Relaxed surfaces of GeCu6Zn2 (Cmcm)

Miller indices refer to the conventional cell with roughly a = 7.8 Å, b = 4.5 Å, c = 12.8 Å. A slab's termination, or an adsorbate's site, needn't be the most stable one. Unless it was free, the lattice is the bulk crystal's, which may come from another functional.

A (001) slab (12 Cu, 2 Ge and 4 Zn atoms), relaxed in r2SCAN with the first 6 atoms held:
18
Lattice="4.4902 0 0 2.2451 3.894 0 0 0 24.6859" pbc="T T F"
Ge 3.665 0 11.28
Cu 1.46 1.308 11.28
Cu 3.705 2.586 11.28
Zn 0.805 0 13.42
Cu 3.004 1.313 13.406
Cu 5.249 2.581 13.406
Zn 3.719 0 6.893
Cu 1.49 1.301 7.08
Cu 3.735 2.593 7.08
Zn 0.783 0 9.123
Cu 3.01 1.296 9.132
Cu 5.255 2.598 9.132
Zn 3.702 0 15.481
Cu 1.463 1.289 15.5
Cu 3.708 2.605 15.5
Cu 3.008 1.296 17.589
Cu 5.253 2.598 17.589
Ge 0.774 0 17.727

A (010) slab (60 Cu, 10 Ge and 20 Zn atoms), relaxed in r2SCAN:
90
Lattice="7.788 0 0 0 12.6711 0 0 0 23.8472" pbc="T T F"
Zn 0 1.061 7.167
Cu 2.583 1.058 7.24
Cu 5.205 1.058 7.24
Zn 0 5.275 7.167
Cu 2.583 5.278 7.24
Cu 5.205 5.278 7.24
Ge 0 9.503 7.277
Cu 2.594 9.503 7.308
Cu 5.194 9.503 7.308
Ge 3.894 3.168 7.476
Zn 3.894 7.377 7.465
Zn 3.894 11.63 7.465
Cu 1.303 3.168 7.695
Cu 6.485 3.168 7.695
Cu 1.305 7.375 7.785
Cu 6.483 7.375 7.785
Cu 1.305 11.631 7.785
Cu 6.483 11.631 7.785
Cu 1.314 1.023 9.363
Zn 3.894 1.001 9.382
Cu 6.474 1.023 9.363
Cu 1.314 5.313 9.363
Zn 3.894 5.335 9.382
Cu 6.474 5.313 9.363
Cu 1.303 9.503 9.474
Ge 3.894 9.503 9.482
Cu 6.485 9.503 9.474
Ge 0 3.168 9.913
Cu 2.612 3.168 9.899
Cu 5.176 3.168 9.899
Zn 0 7.377 9.997
Zn 0 11.629 9.997
Cu 2.598 7.395 10.057
Cu 5.19 7.395 10.057
Cu 2.598 11.612 10.057
Cu 5.19 11.612 10.057
Zn 0 1.028 11.587
Cu 2.587 1.038 11.563
Cu 5.201 1.038 11.563
Zn 0 5.308 11.587
Cu 2.587 5.298 11.563
Cu 5.201 5.298 11.563
Ge 0 9.503 11.726
Cu 2.578 9.503 11.696
Cu 5.21 9.503 11.696
Ge 3.894 3.168 12.121
Cu 1.316 3.168 12.152
Cu 6.472 3.168 12.152
Cu 1.307 7.374 12.284
Zn 3.894 7.364 12.26
Cu 6.481 7.374 12.284
Cu 1.307 11.633 12.284
Zn 3.894 11.643 12.26
Cu 6.481 11.633 12.284
Cu 1.296 1.059 13.79
Cu 6.492 1.059 13.79
Cu 1.296 5.276 13.79
Cu 6.492 5.276 13.79
Zn 3.894 1.042 13.85
Zn 3.894 5.294 13.85
Cu 1.282 9.503 13.948
Ge 3.894 9.503 13.934
Cu 6.506 9.503 13.948
Ge 0 3.168 14.365
Cu 2.591 3.168 14.374
Cu 5.197 3.168 14.374
Zn 0 7.336 14.465
Cu 2.58 7.358 14.484
Cu 5.208 7.358 14.484
Cu 2.58 11.648 14.484
Cu 5.208 11.648 14.484
Zn 0 11.671 14.465
Cu 2.589 1.04 16.062
Cu 5.199 1.04 16.062
Cu 2.589 5.296 16.062
Cu 5.199 5.296 16.062
Cu 2.591 9.503 16.152
Cu 5.197 9.503 16.152
Zn 0 1.041 16.382
Zn 0 5.294 16.382
Ge 0 9.503 16.371
Cu 1.3 3.168 16.54
Cu 6.488 3.168 16.54
Ge 3.894 3.168 16.57
Cu 1.311 7.394 16.607
Cu 6.477 7.394 16.607
Cu 1.311 11.613 16.607
Cu 6.477 11.613 16.607
Zn 3.894 7.396 16.681
Zn 3.894 11.611 16.681

A (310) slab (60 Cu, 10 Ge and 20 Zn atoms), relaxed in r2SCAN:
90
Lattice="7.7799 0 0 0 12.6711 0 0 0 23.9557" pbc="T T F"
Zn 0.725 1.059 7.185
Zn 0.725 5.277 7.185
Ge 0.737 9.503 7.193
Cu 5.875 9.503 7.229
Cu 3.264 1.025 7.27
Cu 5.823 1.05 7.255
Cu 3.264 5.31 7.27
Cu 5.823 5.286 7.255
Cu 3.284 9.503 7.278
Ge 7.054 3.168 7.698
Cu 1.974 3.168 7.807
Cu 4.513 3.168 7.808
Cu 1.946 7.388 7.845
Cu 4.555 7.388 7.823
Zn 7.109 7.361 7.776
Cu 1.946 11.619 7.845
Cu 4.555 11.619 7.823
Zn 7.109 11.646 7.776
Cu 1.946 1.033 9.381
Zn 4.592 1.023 9.372
Cu 7.148 1.014 9.416
Cu 1.946 5.303 9.381
Zn 4.592 5.313 9.372
Cu 7.148 5.322 9.416
Cu 1.964 9.503 9.429
Ge 4.625 9.503 9.377
Cu 7.185 9.503 9.432
Cu 0.597 3.168 9.993
Ge 3.17 3.168 10.122
Cu 5.855 3.168 10.051
Cu 0.643 7.393 10.092
Zn 3.211 7.372 10.13
Cu 5.855 7.392 10.134
Cu 0.643 11.614 10.092
Zn 3.211 11.635 10.13
Cu 5.855 11.615 10.134
Zn 0.698 1.024 11.573
Cu 3.258 1.042 11.606
Cu 5.835 1.045 11.6
Zn 0.698 5.312 11.573
Cu 3.258 5.293 11.606
Cu 5.835 5.29 11.6
Cu 3.282 9.503 11.642
Cu 5.891 9.503 11.646
Ge 0.718 9.503 11.651
Cu 1.9 3.168 12.31
Cu 4.509 3.168 12.314
Ge 7.073 3.168 12.304
Cu 4.533 7.378 12.35
Cu 4.533 11.629 12.35
Cu 1.956 7.381 12.356
Zn 7.092 7.359 12.383
Cu 1.956 11.626 12.356
Zn 7.092 11.648 12.383
Zn 4.579 1.036 13.825
Cu 1.936 1.056 13.822
Cu 1.936 5.279 13.822
Zn 4.579 5.3 13.825
Ge 4.621 9.503 13.834
Cu 7.148 1.057 13.864
Cu 7.148 5.278 13.864
Cu 1.936 9.503 13.905
Cu 7.194 9.503 13.963
Cu 0.606 3.168 14.523
Cu 5.827 3.168 14.527
Cu 0.643 7.349 14.54
Cu 0.643 11.658 14.54
Ge 3.165 3.168 14.578
Zn 3.199 7.359 14.584
Cu 5.845 7.368 14.574
Zn 3.199 11.648 14.584
Cu 5.845 11.638 14.574
Cu 3.236 1.052 16.133
Cu 5.844 1.052 16.11
Cu 3.236 5.283 16.133
Cu 5.844 5.283 16.11
Cu 3.277 9.503 16.148
Cu 5.817 9.503 16.149
Zn 0.681 1.025 16.18
Zn 0.681 5.31 16.18
Ge 0.737 9.503 16.258
Cu 1.916 3.168 16.727
Cu 4.507 3.168 16.678
Cu 1.968 7.386 16.7
Cu 4.527 7.361 16.685
Cu 1.968 11.621 16.7
Cu 4.527 11.646 16.685
Ge 7.053 3.168 16.763
Zn 7.065 7.395 16.77
Zn 7.065 11.612 16.77

A (110) slab (36 Cu, 6 Ge and 12 Zn atoms), relaxed in r2SCAN:
54
Lattice="4.4949 0 0 0 12.6711 0 0 0 24.5871" pbc="T T F"
Cu 0.4 1.055 7.229
Cu 0.4 5.281 7.229
Zn 1.805 7.402 7.185
Cu 0.384 9.503 7.197
Zn 1.805 11.604 7.185
Ge 1.722 3.168 7.263
Cu 2.615 1.037 8.348
Cu 2.615 5.299 8.348
Cu 4.062 7.373 8.33
Cu 2.636 9.503 8.317
Cu 4.062 11.634 8.33
Cu 3.975 3.168 8.365
Zn 0.371 1.032 9.674
Zn 0.371 5.303 9.674
Ge 0.414 9.503 9.667
Cu 1.787 3.168 9.779
Cu 1.876 7.379 9.751
Cu 1.876 11.627 9.751
Cu 2.668 9.503 10.935
Cu 2.601 1.039 10.97
Cu 2.601 5.296 10.97
Zn 4.096 7.362 11.036
Zn 4.096 11.645 11.036
Ge 4.032 3.168 11.086
Cu 0.39 1.046 12.275
Cu 1.809 3.168 12.32
Cu 0.39 5.289 12.275
Cu 1.862 7.382 12.312
Cu 0.443 9.503 12.267
Cu 1.862 11.625 12.312
Ge 2.715 9.503 13.501
Zn 2.651 1.026 13.551
Zn 2.651 5.31 13.551
Cu 4.146 7.375 13.618
Cu 4.146 11.632 13.618
Cu 4.079 3.168 13.652
Cu 0.377 1.044 14.836
Cu 0.377 5.292 14.836
Cu 0.465 9.503 14.809
Ge 1.838 3.168 14.92
Zn 1.881 7.368 14.913
Zn 1.881 11.639 14.913
Cu 4.132 7.372 16.239
Cu 2.772 9.503 16.222
Cu 4.132 11.634 16.239
Cu 2.685 1.037 16.257
Cu 4.111 3.168 16.271
Cu 2.685 5.298 16.257
Ge 0.53 9.503 17.324
Zn 0.448 1.067 17.402
Cu 1.868 3.168 17.39
Zn 0.448 5.269 17.402
Cu 1.852 7.39 17.358
Cu 1.852 11.617 17.358
